Relaxed structures from a DFT study of C on Ga's site at the perfect screw dislocation in GaAs (F-43m)

They can include metastable forms and reference structures, such as a clean host or a free molecule. Learned potentials proposed many of the starting structures, and made any amorphous part.

The defect in the dipole's cell (As288CGa287, charge +1, net moment 0.2 μB), relaxed in r2SCAN:
576
Lattice="21.2493 -19.6576 2.0034 20.655 19.6576 -2.0062 0 0 16.0337" pbc="T T T"
Ga 30.109 10.227 -0.975
As 27.779 9.457 -0.76
Ga 13.837 6.891 -0.67
As 13.842 9.344 -0.73
As 25.472 6.166 -0.574
Ga 16.155 10.179 -0.587
Ga 23.126 10.255 -0.571
Ga 25.43 13.555 -0.594
As 18.509 6.126 -0.506
Ga 20.819 6.965 -0.493
As 20.81 9.421 -0.529
As 16.153 12.634 -0.543
As 23.115 12.714 -0.505
Ga 18.46 13.476 -0.464
Ga 18.535 3.674 -0.37
As 18.435 15.931 -0.314
Ga 20.735 16.783 -0.291
Ga 40.728 0.404 0.03
As 20.66 19.234 -0.026
Ga 5.787 0.486 0.111
Ga 29.938 0.412 0.302
Ga 14.122 -2.954 0.377
As 5.687 2.927 0.384
Ga 35.978 3.611 0.433
As 33.667 2.739 0.607
Ga 8.001 3.703 0.62
As 11.853 -3.883 0.69
As 8.009 6.169 0.735
Ga 11.812 -6.299 0.77
As 30.39 -6.92 0.89
Ga 31.286 6.937 0.899
As 10.335 9.408 0.997
As 31.292 9.399 0.978
As 9.461 -6.974 1.117
Ga 10.329 6.948 1.068
Ga 32.707 -6.131 1.222
As 28.944 6.217 1.201
Ga 12.666 10.179 1.227
As 12.721 2.787 1.329
Ga 28.963 3.788 1.263
Ga 26.618 10.273 1.287
As 32.702 -3.656 1.375
As 15.014 6.092 1.378
Ga 24.308 6.986 1.437
As 17.322 9.38 1.433
As 24.299 9.444 1.416
As 26.616 12.736 1.362
Ga 14.979 13.45 1.449
Ga 7.038 -2.768 1.526
As 26.694 2.809 1.515
Ga 15.025 3.635 1.517
As 21.991 6.157 1.517
Ga 17.328 6.924 1.475
Ga 19.634 10.218 1.477
As 19.623 12.673 1.535
Ga 21.933 13.512 1.524
As 4.737 -3.641 1.586
Ga 35.033 -2.927 1.612
As 10.706 -0.567 1.656
As 19.706 2.855 1.67
Ga 22.008 3.702 1.652
As 21.896 15.967 1.686
As 34.891 -0.483 1.931
Ga 26.604 0.318 1.869
Ga 12.939 0.371 1.912
As 17.498 -0.45 2.013
As 24.307 -0.375 1.957
Ga 2.281 0.441 2.004
Ga 19.789 0.409 1.953
Ga 37.214 0.376 2.019
As 6.953 -0.331 2.095
As 22.291 -3.675 2.23
As 20.008 -16.802 2.296
Ga 22.31 -15.945 2.307
Ga 17.575 -2.903 2.265
Ga 24.617 -2.787 2.265
As 22.29 -13.487 2.444
As 19.945 -6.974 2.43
Ga 22.258 -6.127 2.432
As 15.273 -3.75 2.397
As 37.167 2.817 2.391
Ga 4.532 3.738 2.405
Ga 17.629 -12.738 2.491
Ga 24.601 -12.645 2.514
As 17.63 -10.278 2.54
As 24.61 -10.181 2.544
Ga 19.946 -9.433 2.487
Ga 15.282 -6.206 2.535
As 15.312 -13.582 2.592
As 26.98 -6.863 2.609
As 29.4 -3.651 2.594
Ga 10.609 -2.914 2.609
Ga 26.921 -9.325 2.675
As 9.172 3.017 2.721
Ga 32.478 3.626 2.747
Ga 12.966 -9.484 2.757
As 12.971 -7.032 2.77
As 32.478 6.093 2.834
Ga 29.328 -6.051 2.902
Ga 30.004 0.557 2.918
Ga 30.114 10.239 3.033
Ga 9.071 0.611 3.065
As 11.519 6.112 3.143
As 33.918 -7.028 3.223
Ga 8.289 -6.103 3.185
As 30.135 2.971 3.229
Ga 11.519 3.645 3.23
Ga 13.838 6.919 3.342
Ga 27.789 6.988 3.258
As 13.83 9.379 3.282
As 27.787 9.448 3.259
As 8.312 -3.631 3.361
As 25.482 6.141 3.416
Ga 16.149 10.191 3.423
Ga 23.122 10.247 3.435
Ga 25.425 13.546 3.406
Ga 31.562 -3.021 3.494
Ga 25.516 3.672 3.516
As 18.5 6.115 3.501
Ga 20.812 6.958 3.511
As 20.805 9.414 3.478
As 16.142 12.647 3.467
As 23.111 12.705 3.501
Ga 18.452 13.485 3.548
As 36.225 -3.753 3.597
Ga 3.54 -2.833 3.649
As 16.212 2.813 3.579
Ga 18.522 3.66 3.64
Ga 38.522 -2.905 3.711
As 23.19 2.888 3.666
As 18.423 15.94 3.705
Ga 20.724 16.79 3.726
As 27.905 -0.404 3.854
As 38.456 -0.452 3.959
As 3.383 -0.393 3.993
As 20.955 -0.421 3.977
Ga 16.256 0.374 3.956
Ga 23.224 0.446 3.961
Ga 40.747 0.404 4.006
As 20.634 19.241 4.001
As 13.929 -0.48 4.062
Ga 5.649 0.443 4.074
Ga 33.885 0.357 4.077
Ga 21.089 -2.87 4.216
As 23.48 -16.766 4.288
Ga 18.824 -15.996 4.33
As 18.774 -3.72 4.265
As 25.75 -3.632 4.349
As 31.669 -0.616 4.329
Ga 18.774 -6.175 4.429
Ga 14.076 -2.926 4.381
Ga 28.097 -2.855 4.409
As 5.706 2.912 4.394
As 18.803 -13.538 4.474
As 25.762 -13.465 4.526
Ga 21.115 -12.692 4.456
As 21.112 -10.234 4.495
Ga 23.427 -9.392 4.53
As 16.464 -7.017 4.521
As 23.425 -6.934 4.464
Ga 25.74 -6.091 4.543
Ga 35.983 3.632 4.46
Ga 14.146 -12.765 4.642
Ga 16.463 -9.474 4.561
As 33.682 2.778 4.649
Ga 28.074 -12.643 4.699
As 14.151 -10.311 4.71
As 28.083 -10.19 4.705
As 11.743 -3.665 4.674
Ga 7.993 3.839 4.68
Ga 11.759 -6.151 4.769
As 7.986 6.261 4.758
As 30.447 -7.009 4.927
Ga 31.288 6.934 4.901
Ga 30.418 -9.446 4.975
As 10.347 9.398 5.029
As 31.292 9.396 4.98
As 9.452 -6.952 5.131
Ga 10.335 6.946 5.089
As 28.969 6.147 5.223
Ga 32.787 -6.319 5.251
Ga 28.971 3.678 5.327
Ga 12.672 10.17 5.281
Ga 26.608 10.279 5.287
As 32.859 -3.908 5.376
As 12.712 2.742 5.37
As 15.007 6.076 5.384
Ga 24.308 6.968 5.43
As 17.318 9.378 5.439
As 24.298 9.431 5.415
As 26.601 12.733 5.37
Ga 7.056 -2.81 5.501
Ga 15.021 3.611 5.533
As 21.987 6.157 5.519
Ga 17.322 6.919 5.484
Ga 19.633 10.218 5.484
As 19.624 12.676 5.541
Ga 14.987 13.441 5.481
Ga 21.938 13.517 5.53
As 4.741 -3.656 5.587
Ga 35.103 -2.96 5.636
As 26.654 2.9 5.558
Ga 22.013 3.705 5.649
Ga 9.034 0.56 5.672
As 19.709 2.851 5.669
As 21.903 15.974 5.693
Ga 26.749 0.46 5.825
Ga 19.77 0.401 5.926
As 17.491 -0.46 5.956
As 35.144 -0.508 5.951
As 6.827 -0.387 6.025
As 24.438 -0.379 5.961
Ga 37.381 0.378 6.029
Ga 12.841 0.333 6.126
Ga 2.274 0.44 6.052
Ga 17.575 -2.909 6.242
As 20.007 -16.806 6.298
Ga 22.308 -15.956 6.31
As 22.227 -3.679 6.273
Ga 24.533 -2.824 6.289
As 19.935 -6.977 6.446
Ga 22.248 -6.135 6.444
As 15.272 -3.759 6.369
As 37.198 2.813 6.394
Ga 4.528 3.734 6.389
As 22.288 -13.5 6.45
Ga 17.632 -12.732 6.503
Ga 24.598 -12.657 6.525
Ga 19.941 -9.435 6.499
Ga 15.281 -6.213 6.526
As 15.319 -13.568 6.613
As 17.628 -10.274 6.554
As 24.594 -10.202 6.551
As 26.911 -6.92 6.597
As 29.245 -3.666 6.625
Ga 12.964 -9.484 6.729
Ga 26.912 -9.377 6.68
As 12.963 -7.028 6.715
As 9.166 2.874 6.654
Ga 29.237 -6.117 6.824
Ga 10.606 -3.016 6.82
Ga 32.44 3.64 6.78
As 32.463 6.104 6.849
As 31.654 -0.6 6.913
Ga 30.111 10.23 7.04
As 10.689 -0.59 7.078
Ga 8.269 -6.112 7.204
Ga 31.571 -3.024 7.217
Ga 11.474 3.643 7.214
As 11.503 6.107 7.161
Ga 27.78 7.011 7.234
As 33.927 -7.04 7.316
As 30.129 2.867 7.323
As 13.842 9.339 7.301
As 27.78 9.459 7.252
As 8.269 -3.653 7.399
As 25.471 6.174 7.433
Ga 13.837 6.887 7.354
Ga 16.154 10.178 7.437
Ga 23.129 10.25 7.437
Ga 25.431 13.553 7.42
As 18.509 6.125 7.507
Ga 20.82 6.966 7.517
As 20.811 9.421 7.484
As 16.148 12.634 7.488
As 23.116 12.71 7.507
As 16.237 2.817 7.592
Ga 18.535 3.672 7.641
Ga 25.485 3.721 7.565
Ga 18.457 13.475 7.561
As 36.227 -3.763 7.651
Ga 38.518 -2.908 7.745
Ga 3.553 -2.826 7.654
As 23.175 2.89 7.67
As 18.424 15.93 7.726
Ga 20.727 16.782 7.738
As 27.788 -0.396 7.937
Ga 33.804 0.326 7.868
Ga 23.218 0.441 7.909
As 14.178 -0.503 8.047
As 38.449 -0.459 8.032
As 3.482 -0.38 8.007
As 20.924 -0.416 7.966
Ga 16.417 0.38 7.956
Ga 40.729 0.403 8.049
As 20.658 19.233 7.996
Ga 5.785 0.486 8.129
Ga 21.021 -2.866 8.23
As 23.472 -16.765 8.301
Ga 18.838 -15.987 8.34
As 18.722 -3.719 8.278
Ga 29.995 0.553 8.3
Ga 18.753 -6.175 8.437
As 25.702 -3.653 8.364
Ga 14.124 -2.955 8.385
As 5.686 2.928 8.403
As 18.811 -13.535 8.482
As 25.763 -13.467 8.539
Ga 21.12 -12.694 8.463
As 21.11 -10.238 8.503
Ga 23.422 -9.399 8.539
As 16.442 -7.013 8.532
As 23.414 -6.943 8.474
Ga 28.016 -2.812 8.498
Ga 35.981 3.609 8.451
Ga 16.449 -9.471 8.571
Ga 25.728 -6.107 8.556
As 33.674 2.734 8.622
Ga 8.001 3.703 8.637
Ga 14.134 -12.747 8.654
Ga 28.07 -12.625 8.744
As 14.128 -10.284 8.719
As 28.078 -10.175 8.733
As 11.855 -3.882 8.702
Ga 11.814 -6.298 8.785
As 8.007 6.17 8.753
As 30.405 -6.948 8.902
Ga 31.292 6.954 8.918
Ga 30.411 -9.41 8.975
As 10.32 9.431 9.043
As 31.295 9.412 8.996
As 9.463 -6.971 9.132
Ga 10.321 6.96 9.101
As 28.944 6.252 9.222
Ga 32.712 -6.15 9.252
As 12.724 2.785 9.349
Ga 28.955 3.831 9.293
Ga 12.659 10.18 9.254
Ga 26.621 10.274 9.301
As 32.693 -3.665 9.368
As 15.018 6.088 9.398
Ga 24.304 6.995 9.446
As 24.3 9.45 9.428
As 26.619 12.737 9.376
Ga 7.039 -2.768 9.543
Ga 15.028 3.631 9.535
As 21.989 6.161 9.527
Ga 17.332 6.92 9.492
As 17.327 9.376 9.452
Ga 19.639 10.216 9.494
Ga 14.965 13.452 9.478
Ga 21.937 13.508 9.54
As 4.739 -3.643 9.602
Ga 35.023 -2.928 9.636
As 26.66 2.913 9.563
As 19.627 12.671 9.553
As 10.706 -0.568 9.672
As 19.704 2.855 9.68
Ga 22.004 3.708 9.655
As 21.9 15.963 9.705
As 34.884 -0.482 9.937
Ga 12.94 0.368 9.93
Ga 26.593 0.451 9.866
As 17.491 -0.451 10.025
As 24.327 -0.388 9.962
Ga 2.28 0.44 10.024
Ga 19.779 0.407 9.96
Ga 37.211 0.375 10.032
As 6.954 -0.331 10.112
As 20.007 -16.804 10.314
Ga 22.309 -15.95 10.326
As 22.181 -3.689 10.27
Ga 17.566 -2.903 10.273
Ga 24.473 -2.83 10.28
As 19.92 -6.987 10.45
Ga 22.227 -6.143 10.446
As 15.267 -3.751 10.41
As 37.167 2.815 10.409
Ga 4.533 3.737 10.425
As 22.284 -13.495 10.462
Ga 17.626 -12.743 10.509
Ga 24.595 -12.658 10.534
Ga 19.934 -9.444 10.506
As 15.311 -13.584 10.609
As 17.621 -10.284 10.558
As 24.593 -10.198 10.56
As 26.909 -6.897 10.613
Ga 15.284 -6.206 10.552
Ga 10.612 -2.914 10.624
Ga 26.904 -9.353 10.695
As 29.26 -3.622 10.653
As 9.173 3.017 10.738
Ga 12.97 -9.477 10.774
As 12.973 -7.027 10.787
Ga 29.236 -6.087 10.84
Ga 32.477 3.635 10.755
Ga 30.028 0.603 10.905
As 32.478 6.1 10.85
Ga 9.072 0.611 11.082
Ga 30.115 10.245 11.053
Ga 8.291 -6.102 11.201
Ga 11.52 3.645 11.248
As 11.521 6.114 11.162
As 33.901 -7.024 11.261
As 30.126 3.007 11.254
Ga 27.783 7.006 11.282
As 13.832 9.379 11.301
As 27.786 9.462 11.28
As 8.315 -3.63 11.376
Ga 31.547 -2.921 11.427
As 25.467 6.189 11.447
Ga 13.84 6.918 11.36
Ga 16.152 10.189 11.439
Ga 25.429 13.545 11.422
Ga 25.479 3.737 11.548
As 18.504 6.113 11.518
Ga 20.815 6.957 11.527
As 20.81 9.413 11.494
Ga 23.125 10.247 11.453
As 16.142 12.646 11.484
As 23.116 12.704 11.517
As 36.168 -3.752 11.646
As 16.214 2.81 11.597
Ga 18.453 13.482 11.564
Ga 38.484 -2.908 11.746
Ga 3.544 -2.835 11.666
As 23.173 2.905 11.677
Ga 18.524 3.657 11.655
As 18.42 15.938 11.718
Ga 20.723 16.789 11.74
As 27.888 -0.324 11.842
Ga 23.204 0.462 11.931
As 38.445 -0.453 11.978
As 3.385 -0.394 12.011
As 20.939 -0.416 11.986
Ga 16.256 0.371 11.974
Ga 40.741 0.401 12.026
As 20.634 19.239 12.018
As 13.93 -0.482 12.08
Ga 5.651 0.442 12.092
Ga 33.89 0.365 12.084
Ga 21.023 -2.865 12.245
As 23.48 -16.767 12.307
Ga 18.824 -15.998 12.348
As 18.73 -3.724 12.293
As 25.657 -3.63 12.34
As 31.652 -0.57 12.342
Ga 14.078 -2.927 12.4
Ga 27.938 -2.739 12.438
As 5.708 2.912 12.412
As 18.801 -13.541 12.493
As 25.762 -13.464 12.547
Ga 21.113 -12.695 12.474
As 21.105 -10.237 12.513
Ga 23.419 -9.396 12.546
As 16.458 -7.02 12.543
As 23.403 -6.937 12.478
Ga 18.768 -6.179 12.453
Ga 35.98 3.631 12.477
Ga 16.461 -9.476 12.581
Ga 25.709 -6.087 12.555
Ga 14.147 -12.763 12.658
Ga 28.076 -12.645 12.718
As 14.149 -10.311 12.729
As 28.074 -10.19 12.723
As 11.745 -3.664 12.692
As 33.674 2.778 12.66
Ga 7.996 3.839 12.697
Ga 11.761 -6.149 12.788
As 7.987 6.262 12.775
Ga 31.284 6.931 12.921
Ga 30.381 -9.369 12.997
As 30.366 -6.888 12.954
As 10.337 9.426 13.027
As 31.29 9.393 12.999
Ga 10.331 6.966 13.094
As 9.453 -6.948 13.15
As 28.962 6.154 13.245
Ga 32.74 -6.29 13.262
Ga 12.666 10.187 13.287
Ga 26.607 10.283 13.311
As 32.678 -3.88 13.412
As 12.716 2.737 13.384
Ga 28.955 3.688 13.352
As 15.011 6.074 13.4
As 24.295 9.442 13.443
As 26.602 12.737 13.39
Ga 7.061 -2.81 13.517
As 21.985 6.16 13.541
Ga 17.326 6.916 13.499
Ga 24.3 6.984 13.466
As 17.323 9.375 13.453
Ga 19.637 10.215 13.5
Ga 14.977 13.447 13.489
Ga 21.942 13.515 13.545
As 4.747 -3.658 13.602
As 26.633 2.926 13.57
Ga 15.024 3.609 13.55
As 19.629 12.673 13.554
Ga 34.991 -2.957 13.671
Ga 9.036 0.559 13.688
As 19.705 2.854 13.691
Ga 22.006 3.709 13.668
As 21.91 15.973 13.703
Ga 26.699 0.489 13.799
As 24.397 -0.351 13.944
Ga 19.768 0.405 13.944
As 17.49 -0.46 13.977
As 35.123 -0.503 13.973
As 6.83 -0.388 14.041
Ga 37.372 0.375 14.048
Ga 12.844 0.33 14.145
Ga 2.274 0.44 14.068
As 20.005 -16.807 14.317
Ga 22.307 -15.957 14.329
As 22.189 -3.674 14.288
Ga 17.563 -2.907 14.277
Ga 24.466 -2.783 14.258
As 15.264 -3.76 14.396
As 37.194 2.814 14.411
Ga 4.53 3.736 14.406
As 22.287 -13.499 14.469
Ga 17.631 -12.732 14.523
Ga 24.596 -12.656 14.545
Ga 19.944 -9.431 14.521
As 19.941 -6.973 14.47
Ga 15.279 -6.215 14.548
Ga 22.254 -6.127 14.47
As 15.317 -13.569 14.63
As 17.63 -10.274 14.574
As 24.589 -10.198 14.568
As 26.889 -6.931 14.595
Ga 12.963 -9.486 14.749
Ga 26.908 -9.39 14.702
As 12.962 -7.03 14.735
As 9.167 2.873 14.67
As 28.956 -3.462 14.753
Ga 10.609 -3.016 14.839
Ga 32.4 3.594 14.795
Ga 29.145 -6.016 14.899
As 31.663 -0.587 14.938
As 32.446 6.071 14.864
As 10.691 -0.59 15.096
Ga 8.27 -6.11 15.224
Ga 11.476 3.644 15.222
As 11.505 6.106 15.16
As 33.911 -7.021 15.314
Ga 31.451 -2.975 15.337
As 30.077 2.776 15.329
Ga 27.778 7.008 15.26
As 8.271 -3.652 15.418
As 36.205 -3.758 15.647
As 16.237 2.818 15.613
Ga 25.488 3.707 15.595
Ga 38.505 -2.907 15.748
Ga 3.559 -2.826 15.667
As 23.172 2.897 15.692
C 27.577 -2.577 15.832
As 27.681 -0.616 15.877
Ga 33.815 0.338 15.905
Ga 23.209 0.45 15.921
As 38.446 -0.459 16.048
As 3.484 -0.381 16.022
As 20.922 -0.414 15.987
Ga 16.421 0.382 15.979
As 14.181 -0.503 16.068
As 25.876 -3.484 16.241
As 23.473 -16.764 16.318
As 18.732 -3.717 16.306
Ga 21.034 -2.862 16.268
Ga 18.839 -15.982 16.357
As 18.82 -13.525 16.5
Ga 21.132 -12.673 16.481
As 21.139 -10.208 16.521
As 23.486 -6.865 16.495
Ga 18.757 -6.174 16.46
As 25.766 -13.464 16.556
Ga 16.446 -9.476 16.59
Ga 23.459 -9.347 16.559
As 16.444 -7.015 16.552
Ga 25.842 -6.029 16.573
Ga 14.12 -12.764 16.671
As 14.123 -10.296 16.737
As 28.082 -10.171 16.75
Ga 28.073 -12.622 16.762
Ga 30.411 -9.384 16.978
